Relaxed structures from a DFT study of gaseous Ru(chd)(CO)3; name: tricarbonyl(1,3-cyclohexadiene)ruthenium

They can include metastable forms and fragments. An ion may have rearranged or come apart. Learned potentials proposed many of the starting structures.

The cation of Ru(chd)(CO)3 (9 C, 8 H, 3 O and 1 Ru atoms, charge +1, doublet), relaxed in ωB97X-D3(BJ):
21
pbc="F F F"
Ru 0.575 -0.451 0.99
C -0.942 -0.146 -1.702
C -1.31 1.124 -0.91
C -0.244 1.517 0.092
C 1.119 1.316 -0.18
C 1.465 0.124 -0.924
C 0.403 -0.714 -1.302
H -1.718 -0.919 -1.605
H -0.879 0.073 -2.782
H -1.433 1.986 -1.588
H -2.278 1.013 -0.4
H -0.505 2.312 0.798
H 1.897 1.943 0.265
H 2.51 -0.171 -1.054
H 0.658 -1.7 -1.705
C -1.256 -1.071 1.133
O -2.328 -1.426 1.201
C 1.314 -2.226 1.361
O 1.721 -3.265 1.542
C 0.62 0.154 2.851
O 0.61 0.526 3.919

The anion of Ru(chd)(CO)3 (9 C, 8 H, 3 O and 1 Ru atoms, charge -1, doublet), relaxed in ωB97X-D3(BJ):
21
pbc="F F F"
Ru 1.021 1.092 0.174
C -1.82 -0.208 -0.477
C -1.046 -1.244 -1.302
C -0.248 -2.174 -0.419
C 0.227 -1.756 0.772
C -0.027 -0.411 1.321
C -0.974 0.434 0.615
H -2.237 0.565 -1.145
H -2.685 -0.72 -0.003
H -0.352 -0.71 -1.981
H -1.74 -1.814 -1.946
H 0.012 -3.17 -0.797
H 0.856 -2.433 1.365
H 0.088 -0.309 2.406
H -1.54 1.143 1.231
C 2.878 0.619 0.241
O 4.005 0.357 0.308
C 1.076 2.513 1.379
O 1.135 3.433 2.087
C 0.775 2.077 -1.437
O 0.596 2.714 -2.392
